Relaxed point defects in Cu2ZnGeSe4 (I-42m)

Each is one defect in a periodic cell, named by the atoms that it adds and removes. Nearby atoms may have rearranged, and its site needn't be the most stable one. Unless it was free, the lattice is the bulk crystal's, which may come from another functional.

One Se vacancy (Cu12Ge6Se23Zn6, charge -2), relaxed in r2SCAN+rVV10:
47
Lattice="2.7756 -8.3267 -5.5715 2.7756 8.3267 -5.5715 8.3267 -2.7756 5.5715" pbc="T T T"
Cu 5.549 -2.891 -8.354
Cu 8.462 -0.168 -8.164
Cu 5.372 2.946 -8.064
Se 6.841 -1.362 -7.062
Se 4.163 1.281 -7.054
Se 4.238 -4.244 -6.927
Zn 2.826 -2.817 -5.58
Zn 8.337 -2.761 -5.636
Ge 5.556 0.002 -5.55
Zn 8.319 2.79 -5.486
Ge 5.301 -5.816 -5.235
Se 6.947 -4.157 -4.28
Se 9.731 -1.368 -4.19
Se 4.188 4.167 -4.174
Se 12.401 -4.304 -4.086
Se 4.199 -1.355 -4.116
Se 6.913 1.363 -4.093
Cu 8.311 -5.486 -2.877
Cu 5.633 -2.79 -2.876
Cu 11.024 -2.816 -2.838
Cu 8.357 -0.026 -2.797
Cu 2.86 0.113 -2.794
Cu 5.53 2.804 -2.781
Se 6.738 -6.715 -1.608
Se 4.335 -4.24 -1.521
Se 9.697 1.448 -1.48
Se 7.013 4.147 -1.497
Se 9.855 -9.697 -1.414
Se 9.676 -4.171 -1.419
Se 6.961 -1.412 -1.437
Se 1.441 -1.243 -1.426
Se 4.122 1.51 -1.367
Zn 10.749 5.175 -0.241
Ge 8.297 -8.195 -0.14
Ge 2.843 -2.795 -0.109
Zn 11.121 0.014 -0.055
Ge 8.34 -2.763 -0.01
Zn 5.486 0.023 -0.048
Ge 8.25 2.711 -0.013
Se 9.737 -1.383 1.394
Se 9.777 -6.918 1.504
Se 7.001 -4.135 1.456
Se 4.175 -1.382 1.465
Se 6.927 1.366 1.459
Cu 8.427 -5.488 2.836
Cu 5.641 -2.697 2.812
Cu 8.408 0.035 2.76

One Se vacancy (Cu12Ge6Se23Zn6, charge -1, atomic moments summing to 0.7 μB), loosely relaxed in r2SCAN+rVV10:
47
Lattice="2.7756 -8.3267 -5.5715 2.7756 8.3267 -5.5715 8.3267 -2.7756 5.5715" pbc="T T T"
Cu 5.541 -2.861 -8.369
Cu 8.543 -0.218 -8.075
Cu 5.344 3.011 -8.031
Se 4.172 1.293 -7.054
Se 6.853 -1.376 -7.037
Se 4.242 -4.231 -6.939
Zn 2.84 -2.783 -5.615
Zn 8.291 -2.824 -5.605
Ge 5.565 0.013 -5.555
Zn 8.328 2.783 -5.552
Ge 5.269 -5.84 -5.27
Se 6.898 -4.215 -4.221
Se 9.695 -1.398 -4.155
Se 4.178 4.157 -4.155
Se 12.432 -4.264 -4.127
Se 4.204 -1.347 -4.129
Se 6.928 1.38 -4.122
Cu 8.331 -5.501 -2.864
Cu 5.62 -2.773 -2.871
Cu 11.048 -2.818 -2.842
Cu 8.347 -0.003 -2.795
Cu 2.87 0.109 -2.802
Cu 5.549 2.794 -2.784
Se 9.782 -9.649 -1.459
Se 6.933 -6.844 -1.482
Se 4.257 -4.119 -1.451
Se 1.467 -1.312 -1.477
Se 9.701 1.449 -1.478
Se 7.001 4.156 -1.488
Se 9.679 -4.152 -1.429
Se 6.971 -1.41 -1.449
Se 4.117 1.515 -1.384
Zn 10.756 5.195 -0.328
Zn 5.513 0.045 -0.087
Zn 11.103 -0.004 -0.055
Ge 8.315 -8.294 -0.01
Ge 2.786 -2.771 -0.023
Ge 8.344 -2.752 -0.01
Ge 8.264 2.73 -0.024
Se 6.985 -4.124 1.434
Se 4.163 -1.358 1.427
Se 9.725 -1.386 1.419
Se 6.943 1.38 1.436
Se 9.773 -6.93 1.456
Cu 8.396 -5.506 2.781
Cu 5.609 -2.707 2.777
Cu 8.407 0.06 2.759

One Cu vacancy (Cu11Ge6Se24Zn6, charge -1), relaxed in r2SCAN+rVV10:
47
Lattice="2.7756 -8.3267 -5.5715 2.7756 8.3267 -5.5715 8.3267 -2.7756 5.5715" pbc="T T T"
Cu 5.564 -2.766 -8.362
Se 4.309 1.401 -7.059
Se 4.206 -4.198 -7.014
Se 6.908 -1.343 -7.005
Ge 5.54 -5.576 -5.553
Zn 8.319 -2.766 -5.577
Ge 5.512 0.006 -5.575
Zn 2.839 2.733 -5.632
Zn 2.827 -8.25 -5.524
Se 4.14 -6.783 -4.075
Se 6.927 -4.188 -4.137
Se 12.48 -4.157 -4.123
Se 4.189 -1.398 -4.122
Se 9.753 -1.375 -4.141
Se 6.925 1.343 -4.137
Se 4.189 4.198 -4.143
Cu 5.49 -8.284 -2.852
Cu 8.342 -5.554 -2.784
Cu 2.772 -0.025 -2.789
Cu 8.337 -0.023 -2.785
Cu 5.551 2.766 -2.817
Cu 5.508 -2.857 -2.731
Cu 11.141 -2.731 -2.721
Se 6.945 -6.962 -1.451
Se 3.991 -4.184 -1.488
Se 9.664 -9.675 -1.428
Se 9.701 -4.133 -1.426
Se 1.38 -1.411 -1.424
Se 6.952 -1.446 -1.447
Se 4.133 1.414 -1.446
Se 9.692 1.414 -1.443
Se 6.963 4.125 -1.446
Zn 5.48 -5.505 -0.059
Ge 8.327 -8.276 0.018
Zn 11.064 -5.61 0.039
Ge 2.792 -2.769 -0.018
Ge 8.328 -2.777 0.009
Zn 5.544 -0.007 -0.002
Ge 8.352 2.794 0.002
Se 6.959 -4.164 1.426
Se 9.716 -1.401 1.426
Se 6.979 1.409 1.429
Se 9.752 -7.077 1.49
Se 4.134 -1.398 1.456
Cu 8.368 -5.604 2.717
Cu 5.562 -2.782 2.775
Cu 8.328 -0.014 2.79

One Zn vacancy (Cu12Ge6Se24Zn5, charge -1, atomic moments summing to 0.8 μB), relaxed in r2SCAN+rVV10:
47
Lattice="2.7756 -8.3267 -5.5715 2.7756 8.3267 -5.5715 8.3267 -2.7756 5.5715" pbc="T T T"
Cu 5.482 -2.732 -8.424
Se 4.211 -4.2 -7.012
Se 6.895 -1.343 -7.041
Se 4.182 1.35 -7.024
Zn 2.791 -2.792 -5.573
Zn 8.348 -2.759 -5.614
Ge 5.553 0.006 -5.579
Zn 8.331 2.78 -5.558
Ge 5.524 -5.568 -5.509
Se 4.11 -6.984 -4.275
Se 12.55 -4.109 -4.272
Se 6.95 -4.159 -4.141
Se 4.186 -1.35 -4.122
Se 9.754 -1.365 -4.147
Se 6.919 1.36 -4.117
Se 4.182 4.191 -4.139
Cu 5.504 -8.258 -2.865
Cu 11.148 -2.849 -2.853
Cu 2.835 -5.605 -2.847
Cu 8.332 -5.557 -2.788
Cu 5.543 -2.788 -2.794
Cu 8.346 -0.013 -2.788
Cu 5.541 2.782 -2.785
Cu 2.751 -0.054 -2.726
Se 6.937 -6.962 -1.445
Se 4.133 -4.161 -1.44
Se 9.692 -4.13 -1.434
Se 6.963 -1.429 -1.427
Se 4.12 1.431 -1.421
Se 9.662 1.431 -1.422
Se 6.986 4.117 -1.442
Se 9.73 -9.719 -1.333
Se 1.378 -1.382 -1.346
Ge 8.355 -8.344 -0.053
Ge 8.337 -2.771 0.021
Ge 2.748 -2.746 -0.045
Zn 5.533 0.007 0.008
Zn 11.085 0.008 -0.001
Ge 8.353 2.817 0.081
Se 9.694 -6.962 1.451
Se 6.971 -4.147 1.467
Se 4.145 -1.424 1.455
Se 9.703 -1.417 1.471
Se 6.963 1.386 1.457
Cu 8.384 -5.531 2.835
Cu 5.605 -2.717 2.832
Cu 8.285 -0.042 2.835

One Ge vacancy (Cu12Ge5Se24Zn6, charge -4), relaxed in r2SCAN+rVV10:
47
Lattice="2.7756 -8.3267 -5.5715 2.7756 8.3267 -5.5715 8.3267 -2.7756 5.5715" pbc="T T T"
Zn 5.548 -0.019 -11.064
Cu 5.658 -2.738 -8.287
Cu 8.288 -0.084 -8.308
Cu 5.47 2.749 -8.294
Se 4.184 -4.179 -7.01
Se 6.828 -1.261 -6.915
Se 4.273 1.285 -6.922
Zn 8.241 -2.677 -5.736
Zn 2.884 2.694 -5.71
Ge 5.542 -5.552 -5.564
Ge 5.552 5.521 -5.562
Ge 11.063 0.016 -5.545
Zn 8.197 2.67 -5.452
Zn 2.869 -2.664 -5.449
Se 9.718 -1.392 -4.152
Se 4.269 -1.276 -4.207
Se 6.822 1.252 -4.225
Se 4.183 -6.913 -4.073
Se 6.935 -4.172 -4.147
Se 4.177 4.172 -4.136
Se 12.464 -4.189 -4.044
Cu 5.477 -2.753 -2.859
Cu 8.305 0.067 -2.875
Cu 5.602 2.712 -2.877
Cu 8.333 -5.542 -2.783
Cu 2.806 -0.079 -2.844
Cu 11.093 2.761 -2.781
Cu 8.331 5.535 -2.79
Cu 11.131 -2.673 -2.716
Se 6.978 -1.423 -1.504
Se 4.119 1.42 -1.484
Se 9.683 -9.697 -1.404
Se 6.951 -6.962 -1.449
Se 4.141 -4.141 -1.431
Se 9.691 -4.119 -1.429
Se 1.398 -1.41 -1.409
Se 9.676 1.403 -1.419
Se 6.946 4.115 -1.444
Zn 5.561 -0.003 -0.082
Ge 8.331 -2.744 -0.002
Ge 8.352 2.813 -0.003
Se 9.709 -6.946 1.41
Se 6.961 -4.15 1.414
Se 4.167 -1.389 1.414
Se 9.717 -1.394 1.447
Se 6.959 1.407 1.412
Cu 8.324 -0.008 2.786

One Ge vacancy (Cu12Ge5Se24Zn6, charge -3, atomic moments summing to 0.8 μB), relaxed in r2SCAN+rVV10:
47
Lattice="2.7756 -8.3267 -5.5715 2.7756 8.3267 -5.5715 8.3267 -2.7756 5.5715" pbc="T T T"
Zn 5.551 -0.017 -11.08
Cu 5.645 -2.753 -8.293
Cu 8.296 -0.07 -8.315
Cu 5.487 2.753 -8.307
Se 4.173 -4.186 -7.001
Se 6.847 -1.287 -6.956
Se 4.269 1.295 -6.95
Zn 8.228 -2.681 -5.668
Zn 2.871 2.678 -5.675
Ge 5.551 -5.545 -5.571
Ge 11.079 0.022 -5.552
Ge 5.549 5.529 -5.558
Zn 2.856 -2.661 -5.448
Zn 8.23 2.686 -5.44
Se 4.285 -1.257 -4.26
Se 6.827 1.259 -4.24
Se 4.19 -6.906 -4.092
Se 6.912 -4.169 -4.128
Se 12.457 -4.207 -4.072
Se 9.722 -1.375 -4.136
Se 4.187 4.155 -4.113
Cu 5.435 -2.731 -2.862
Cu 2.82 -0.107 -2.855
Cu 8.301 0.082 -2.872
Cu 5.629 2.709 -2.86
Cu 8.332 -5.538 -2.784
Cu 11.087 2.763 -2.783
Cu 8.327 5.535 -2.786
Cu 11.143 -2.677 -2.736
Se 6.963 -1.422 -1.505
Se 4.114 1.414 -1.488
Se 9.682 -9.697 -1.407
Se 6.955 -6.96 -1.439
Se 4.138 -4.139 -1.412
Se 9.688 -4.116 -1.435
Se 1.4 -1.42 -1.413
Se 9.683 1.397 -1.413
Se 6.939 4.131 -1.425
Zn 5.555 -0.003 -0.076
Ge 8.329 -2.741 -0.013
Ge 8.336 2.793 -0.004
Se 9.707 -6.947 1.425
Se 6.97 -4.134 1.423
Se 4.163 -1.392 1.423
Se 9.716 -1.41 1.45
Se 6.953 1.403 1.418
Cu 8.328 -0.012 2.782

One interstitial Se atom (Cu12Ge6Se25Zn6, charge -2), loosely relaxed in r2SCAN+rVV10:
49
Lattice="2.7756 -8.3267 -5.5715 2.7756 8.3267 -5.5715 8.3267 -2.7756 5.5715" pbc="T T T"
Cu 5.735 -2.731 -8.126
Se 4.291 -4.262 -6.998
Se 4.282 1.44 -6.886
Se 7.083 -1.349 -6.83
Zn 2.852 -2.818 -5.653
Ge 5.495 5.537 -5.561
Ge 5.63 -5.554 -5.509
Zn 8.491 -2.883 -5.504
Ge 11.168 -0.052 -5.506
Ge 5.607 0.002 -5.522
Zn 8.254 2.806 -5.394
Se 4.081 4.22 -4.164
Se 4.313 -6.934 -4.075
Se 6.972 -4.176 -4.074
Se 9.87 -1.466 -4.073
Se 4.174 -1.367 -4.147
Se 11.019 -5.806 -4.025
Se 6.872 1.354 -4.003
Se 12.835 -3.983 -3.903
Se 8.963 -7.416 -3.657
Cu 8.459 -0.021 -2.863
Cu 2.754 0.052 -2.871
Cu 5.661 -8.4 -2.761
Cu 2.877 -5.577 -2.768
Cu 5.523 -2.779 -2.798
Cu 5.486 2.914 -2.83
Cu 11.287 -2.72 -2.662
Cu 8.092 -5.505 -2.485
Se 9.851 1.456 -1.626
Se 6.993 4.255 -1.564
Se 9.733 -4.133 -1.45
Se 7.045 -1.459 -1.54
Se 1.466 -1.396 -1.495
Se 4.097 1.472 -1.52
Se 9.803 -9.706 -1.355
Se 4.163 -4.133 -1.384
Se 6.84 -7.014 -1.168
Ge 7.583 1.976 -0.701
Zn 5.616 0.052 -0.217
Zn 11.03 0.087 -0.07
Ge 8.359 -2.777 -0.035
Zn 0.112 -0.008 0.019
Se 4.154 -1.431 1.311
Se 9.823 -6.988 1.418
Se 9.669 -1.346 1.384
Se 7.003 -4.083 1.451
Cu 8.469 -5.493 2.63
Cu 8.3 0.093 2.649
Cu 5.633 -2.647 2.761

One interstitial Se atom (Cu12Ge6Se25Zn6, charge -1, atomic moments summing to 0.8 μB), loosely relaxed in r2SCAN+rVV10:
49
Lattice="2.7756 -8.3267 -5.5715 2.7756 8.3267 -5.5715 8.3267 -2.7756 5.5715" pbc="T T T"
Cu 5.714 -2.739 -8.19
Se 4.296 -4.227 -6.952
Se 7.06 -1.353 -6.86
Se 4.276 1.419 -6.898
Zn 2.833 -2.79 -5.601
Ge 5.511 5.544 -5.58
Ge 5.632 -5.575 -5.502
Zn 8.491 -2.868 -5.536
Ge 5.606 -0.005 -5.525
Ge 11.163 -0.031 -5.51
Zn 8.247 2.807 -5.404
Se 4.096 4.223 -4.185
Se 4.296 -6.936 -4.078
Se 6.989 -4.184 -4.098
Se 9.868 -1.458 -4.092
Se 4.194 -1.364 -4.129
Se 10.993 -5.825 -4
Se 6.877 1.351 -4.012
Se 12.786 -3.999 -3.949
Se 9.015 -7.418 -3.61
Cu 8.467 -0.012 -2.858
Cu 2.765 0.056 -2.869
Cu 5.65 -8.397 -2.766
Cu 2.869 -5.582 -2.758
Cu 5.545 -2.796 -2.8
Cu 5.497 2.925 -2.829
Cu 11.263 -2.73 -2.679
Cu 8.118 -5.492 -2.492
Se 9.857 1.465 -1.61
Se 7.018 4.239 -1.557
Se 7.047 -1.455 -1.537
Se 1.473 -1.396 -1.503
Se 4.11 1.474 -1.513
Se 9.771 -9.726 -1.368
Se 4.162 -4.133 -1.393
Se 9.729 -4.11 -1.42
Se 6.838 -7.008 -1.19
Ge 7.589 1.959 -0.736
Zn 5.616 0.049 -0.196
Zn 11.033 0.068 -0.07
Ge 8.344 -2.757 -0.016
Zn 0.131 -0.012 0.001
Se 4.148 -1.423 1.313
Se 9.816 -6.994 1.431
Se 7.003 -4.091 1.446
Se 9.667 -1.337 1.402
Cu 8.467 -5.49 2.63
Cu 5.621 -2.665 2.731
Cu 8.317 0.102 2.767

One interstitial Zn atom (Cu12Ge6Se24Zn7, charge +1, atomic moments summing to 0.7 μB), relaxed in r2SCAN+rVV10:
49
Lattice="2.7756 -8.3267 -5.5715 2.7756 8.3267 -5.5715 8.3267 -2.7756 5.5715" pbc="T T T"
Cu 8.305 -0.013 -8.365
Cu 5.554 -2.743 -8.337
Se 4.192 -4.204 -7.061
Se 6.895 -1.335 -6.991
Se 4.222 1.369 -7.018
Ge 5.535 -5.526 -5.597
Ge 5.539 0.003 -5.551
Zn 8.303 -2.706 -5.529
Zn 8.279 2.727 -5.545
Zn 2.956 2.779 -5.505
Se 4.217 -6.916 -4.156
Se 6.935 -4.201 -4.15
Se 4.125 -1.361 -4.179
Se 12.545 -4.1 -4.117
Se 9.743 -1.329 -4.094
Se 6.902 1.34 -4.1
Se 4.235 4.255 -4.086
Cu 5.422 -2.867 -2.942
Cu 2.849 -5.577 -2.77
Cu 11.126 -2.743 -2.806
Cu 5.584 2.803 -2.803
Cu 8.239 -5.539 -2.704
Cu 2.85 -0.09 -2.659
Cu 8.322 0.006 -2.692
Se 9.83 -4.275 -1.557
Se 9.684 -9.638 -1.48
Se 6.799 -1.421 -1.479
Se 4.118 1.486 -1.483
Se 6.927 -6.993 -1.424
Se 4.147 -4.132 -1.419
Se 1.378 -1.447 -1.437
Se 9.722 1.485 -1.361
Se 6.919 4.217 -1.441
Zn 11.115 -11.026 -0.053
Ge 8.299 -3.053 -0.051
Zn 5.37 0.022 -0.053
Ge 8.329 -8.31 0.004
Zn 11.121 -5.625 -0.04
Ge 2.796 -2.751 -0.003
Zn 8.312 -0.112 -0.021
Ge 8.34 2.994 0.01
Se 9.755 -7.016 1.439
Se 9.79 -1.465 1.43
Se 6.936 1.482 1.365
Se 6.854 -4.277 1.547
Se 4.14 -1.4 1.462
Cu 8.416 -5.58 2.684
Cu 8.336 0 2.662
Cu 5.559 -2.753 2.798

One interstitial Ge atom (Cu12Ge7Se24Zn6, charge +2), relaxed in r2SCAN+rVV10:
49
Lattice="2.7756 -8.3267 -5.5715 2.7756 8.3267 -5.5715 8.3267 -2.7756 5.5715" pbc="T T T"
Cu 5.596 -2.721 -8.272
Se 4.239 1.327 -7.087
Se 6.939 -1.314 -6.982
Se 4.173 -4.174 -6.841
Zn 8.316 -2.757 -5.561
Ge 5.542 0.014 -5.556
Zn 8.303 2.775 -5.582
Ge 5.633 -5.595 -5.51
Se 12.436 -4.114 -4.158
Se 4.267 4.207 -4.178
Se 4.209 -6.906 -4.116
Se 6.968 -4.2 -4.111
Se 4.216 -1.369 -4.114
Se 9.745 -1.359 -4.139
Se 6.906 1.372 -4.139
Cu 5.563 -8.316 -2.794
Cu 2.817 -5.53 -2.799
Cu 5.564 -2.814 -2.816
Cu 11.066 -2.766 -2.781
Cu 8.293 -0.031 -2.841
Cu 5.547 2.76 -2.8
Cu 11.095 2.765 -2.802
Cu 8.34 -5.574 -2.741
Cu 2.816 -0.059 -2.746
Se 6.947 -1.427 -1.473
Se 4.138 1.419 -1.466
Se 9.616 1.431 -1.541
Se 6.9 4.199 -1.509
Se 9.641 -9.723 -1.403
Se 6.957 -6.969 -1.428
Se 4.141 -4.121 -1.45
Se 9.667 -4.115 -1.432
Se 1.395 -1.426 -1.447
Zn 11.16 -0.084 -0.166
Zn 5.536 -0.03 -0.055
Ge 8.247 2.856 -0.113
Ge 8.317 -8.296 0.016
Ge 8.244 -2.804 -0.023
Ge 2.84 -2.704 -0.04
Zn 0.057 0.036 -0.011
Zn 11.006 -5.45 0.1
Se 6.941 -4.162 1.44
Se 9.72 -1.529 1.421
Se 4.161 -1.368 1.447
Se 6.923 1.411 1.428
Se 9.697 -6.973 1.469
Ge 9.792 1.309 1.586
Cu 5.55 -2.771 2.74
Cu 8.319 -0.1 2.878

One interstitial Ge atom (Cu12Ge7Se24Zn6, charge +1, atomic moments summing to 0.7 μB), loosely relaxed in r2SCAN+rVV10:
49
Lattice="2.7756 -8.3267 -5.5715 2.7756 8.3267 -5.5715 8.3267 -2.7756 5.5715" pbc="T T T"
Cu 5.563 -2.708 -8.29
Se 4.245 1.348 -7.055
Se 6.93 -1.326 -6.973
Se 4.201 -4.2 -6.866
Zn 8.322 -2.764 -5.569
Ge 5.544 0.013 -5.557
Ge 11.106 0.006 -5.552
Zn 8.297 2.769 -5.559
Zn 2.868 -8.299 -5.545
Ge 5.651 -5.587 -5.504
Se 4.211 4.203 -4.186
Se 4.244 -6.896 -4.099
Se 6.972 -4.187 -4.098
Se 12.502 -4.026 -4.099
Se 4.207 -1.377 -4.127
Se 9.746 -1.382 -4.149
Se 6.895 1.373 -4.121
Cu 8.302 -0.038 -2.859
Cu 5.571 -8.335 -2.774
Cu 2.826 -5.533 -2.792
Cu 5.56 -2.802 -2.805
Cu 11.069 -2.738 -2.75
Cu 2.83 -0.042 -2.755
Cu 5.525 2.783 -2.812
Cu 8.306 -5.571 -2.707
Se 9.714 1.368 -1.623
Se 6.857 4.259 -1.566
Se 1.409 -1.415 -1.457
Se 6.96 -1.427 -1.473
Se 4.154 1.42 -1.455
Se 9.672 -9.749 -1.378
Se 6.941 -6.982 -1.39
Se 4.144 -4.121 -1.436
Se 9.672 -4.119 -1.437
Zn 11.127 -0.063 -0.171
Ge 8.219 2.839 -0.145
Zn 11.043 -5.477 0.044
Ge 8.263 -2.8 -0.017
Ge 2.805 -2.727 -0.032
Zn 5.535 -0.05 -0.041
Se 9.735 -6.981 1.433
Se 6.948 -4.158 1.444
Se 9.726 -1.512 1.42
Se 4.138 -1.385 1.428
Se 6.801 1.288 1.546
Ge 9.669 1.41 1.513
Cu 8.369 -5.551 2.724
Cu 5.567 -2.745 2.731
Cu 8.316 -0.1 2.873

Se in place of one Cu atom (Cu11Ge6Se25Zn6, charge +3), loosely relaxed in r2SCAN+rVV10:
48
Lattice="2.7756 -8.3267 -5.5715 2.7756 8.3267 -5.5715 8.3267 -2.7756 5.5715" pbc="T T T"
Cu 5.526 -2.801 -8.36
Cu 8.405 -0.099 -8.301
Se 5.391 2.619 -8.254
Se 4.181 -4.23 -7.034
Se 6.892 -1.386 -7.02
Se 3.969 1.237 -6.819
Ge 5.629 -5.51 -5.635
Zn 8.339 -2.76 -5.559
Zn 2.853 -2.735 -5.648
Ge 11.072 -0.035 -5.608
Ge 5.648 -0.055 -5.493
Zn 8.404 2.689 -5.536
Ge 5.484 5.603 -5.528
Se 4.406 -7.082 -4.248
Se 6.952 -4.199 -4.136
Se 12.496 -4.184 -4.143
Se 4.213 -1.381 -4.127
Se 9.726 -1.337 -4.116
Se 6.937 1.379 -4.099
Se 4.191 4.189 -4.107
Cu 11.08 -2.801 -2.852
Cu 8.358 -5.553 -2.812
Cu 5.571 -2.817 -2.81
Cu 2.82 -0.011 -2.806
Cu 8.31 -0.011 -2.759
Cu 5.567 2.786 -2.789
Cu 10.997 2.861 -2.755
Cu 8.33 5.57 -2.75
Se 6.996 -6.969 -1.475
Se 9.682 -4.138 -1.46
Se 1.43 -1.415 -1.489
Se 6.952 -1.436 -1.455
Se 4.162 1.414 -1.479
Se 9.71 -9.671 -1.449
Se 9.615 1.457 -1.435
Se 6.945 4.162 -1.439
Se 4.243 -4.055 -1.343
Ge 8.335 -2.763 -0.021
Zn 5.58 0.033 -0.025
Ge 8.286 2.822 0.014
Zn 10.94 0.158 0.107
Se 9.54 -6.769 1.359
Se 6.932 -4.091 1.414
Se 4.188 -1.427 1.403
Se 6.976 1.408 1.435
Se 9.699 -1.446 1.455
Cu 8.333 -0.02 2.742
Zn 8.311 -2.81 5.519

Se in place of one Cu atom (Cu11Ge6Se25Zn6, charge +1), loosely relaxed in r2SCAN+rVV10:
48
Lattice="2.7756 -8.3267 -5.5715 2.7756 8.3267 -5.5715 8.3267 -2.7756 5.5715" pbc="T T T"
Cu 5.54 -2.786 -8.329
Cu 8.258 -0.053 -8.283
Se 4.162 -4.245 -7.049
Se 6.88 -1.408 -6.931
Se 4.314 1.359 -6.902
Ge 5.62 -5.534 -5.641
Ge 10.974 -0.052 -5.638
Zn 8.344 -2.804 -5.528
Ge 5.521 -0.048 -5.479
Zn 2.795 2.68 -5.541
Zn 8.292 2.651 -5.496
Ge 5.464 5.543 -5.486
Se 4.284 -7.065 -4.29
Se 6.922 -4.212 -4.104
Se 12.456 -4.193 -4.085
Se 4.179 -1.455 -4.089
Se 9.77 -1.398 -4.092
Se 6.926 1.288 -4.052
Se 4.158 4.144 -4.069
Se 3.076 -5.05 -3.409
Cu 8.345 -5.56 -2.787
Cu 5.649 -2.749 -2.754
Cu 2.805 -0.034 -2.796
Cu 8.397 -0.03 -2.755
Cu 5.585 2.764 -2.785
Cu 8.276 5.547 -2.768
Cu 11.204 -2.686 -2.688
Cu 10.992 2.827 -2.701
Se 9.647 -9.679 -1.459
Se 6.908 -6.949 -1.489
Se 9.665 -4.056 -1.514
Se 4.165 1.392 -1.476
Se 1.416 -1.441 -1.449
Se 7 -1.385 -1.395
Se 9.7 1.38 -1.365
Se 6.968 4.104 -1.406
Se 4.273 -4.003 -1.252
Zn 11.158 -5.45 -0.152
Zn 10.979 5.45 -0.079
Ge 8.316 -2.79 0.018
Zn 5.53 -0.01 0.01
Ge 8.324 2.754 0.042
Se 9.434 -6.684 1.182
Se 6.895 -4.144 1.439
Se 9.689 -1.471 1.475
Se 4.088 -1.403 1.465
Se 6.949 1.383 1.456
Cu 8.307 -0.048 2.749

Se in place of one Zn atom (Cu12Ge6Se25Zn5, charge +2), loosely relaxed in r2SCAN+rVV10:
48
Lattice="2.7756 -8.3267 -5.5715 2.7756 8.3267 -5.5715 8.3267 -2.7756 5.5715" pbc="T T T"
Cu 5.562 -2.803 -8.3
Cu 8.32 -0.005 -8.314
Se 4.157 -4.226 -7.017
Se 6.907 -1.366 -6.977
Se 4.198 1.381 -6.987
Ge 5.58 -5.526 -5.598
Zn 8.332 -2.783 -5.561
Ge 5.555 0.018 -5.553
Zn 8.315 2.764 -5.561
Ge 5.579 5.505 -5.559
Ge 11.044 0.032 -5.536
Se 6.918 -4.187 -4.114
Se 4.2 -1.38 -4.142
Se 9.731 -1.373 -4.117
Se 6.924 1.367 -4.114
Se 4.174 4.194 -4.13
Se 4.264 -6.857 -4.017
Se 12.385 -4.255 -3.963
Cu 8.326 -5.529 -2.782
Cu 5.589 -2.761 -2.794
Cu 2.825 0.032 -2.848
Cu 8.343 0.009 -2.779
Cu 5.547 2.786 -2.803
Cu 2.819 -5.544 -2.735
Cu 11.08 -2.742 -2.723
Se 9.543 -9.562 -1.577
Se 1.576 -1.521 -1.606
Se 6.967 -6.947 -1.453
Se 9.698 1.439 -1.452
Se 4.181 -4.122 -1.449
Se 9.675 -4.137 -1.426
Se 6.978 -1.404 -1.444
Se 4.143 1.426 -1.447
Se 6.959 4.141 -1.449
Zn 11.09 -5.558 0.001
Ge 8.321 -2.759 0.002
Zn 5.54 -0.018 -0.022
Zn 11.085 0.017 -0.002
Ge 8.292 2.752 -0.045
Se 11.006 5.419 -0.013
Se 9.706 -6.998 1.442
Se 6.964 -4.141 1.432
Se 4.114 -1.404 1.419
Se 9.694 -1.399 1.435
Se 6.934 1.427 1.421
Cu 8.345 -5.556 2.744
Cu 5.53 -2.769 2.736
Cu 8.285 0.003 2.724

Se in place of one Zn atom (Cu12Ge6Se25Zn5, charge +1, atomic moments summing to 0.8 μB), relaxed in r2SCAN+rVV10:
48
Lattice="2.7756 -8.3267 -5.5715 2.7756 8.3267 -5.5715 8.3267 -2.7756 5.5715" pbc="T T T"
Cu 5.607 -2.786 -8.299
Se 4.202 -4.194 -6.995
Se 6.932 -1.3 -7.022
Se 4.212 1.404 -6.996
Zn 2.806 -2.764 -5.552
Zn 8.346 -2.723 -5.595
Ge 5.573 0.037 -5.561
Ge 5.612 5.479 -5.569
Ge 5.604 -5.501 -5.535
Zn 8.353 2.769 -5.545
Se 4.254 -6.815 -4.131
Se 6.985 -4.12 -4.127
Se 4.226 -1.345 -4.13
Se 9.753 -1.337 -4.135
Se 6.934 1.381 -4.111
Se 4.181 4.186 -4.139
Se 12.308 -4.333 -3.969
Cu 5.54 -8.243 -2.836
Cu 2.839 -5.547 -2.779
Cu 8.332 -5.505 -2.766
Cu 5.595 -2.76 -2.791
Cu 2.821 0.034 -2.806
Cu 8.344 0.01 -2.774
Cu 5.546 2.787 -2.791
Cu 11.083 -2.706 -2.721
Se 1.605 -1.584 -1.585
Se 9.543 -9.562 -1.533
Se 6.958 -6.926 -1.453
Se 4.218 -4.16 -1.449
Se 9.697 -4.12 -1.406
Se 6.979 -1.404 -1.429
Se 4.142 1.437 -1.424
Se 9.675 1.441 -1.423
Se 6.959 4.139 -1.439
Se 10.698 5.067 -0.233
Ge 8.297 -8.254 0.016
Ge 8.324 -2.756 0.021
Zn 5.513 -0.036 -0.013
Zn 11.076 0.01 0.003
Ge 8.207 2.69 0.003
Se 9.718 -6.97 1.439
Se 4.106 -1.419 1.431
Se 6.97 -4.127 1.462
Se 9.698 -1.4 1.459
Se 6.885 1.356 1.472
Cu 8.324 -5.578 2.742
Cu 5.516 -2.76 2.748
Cu 8.323 0.01 2.792
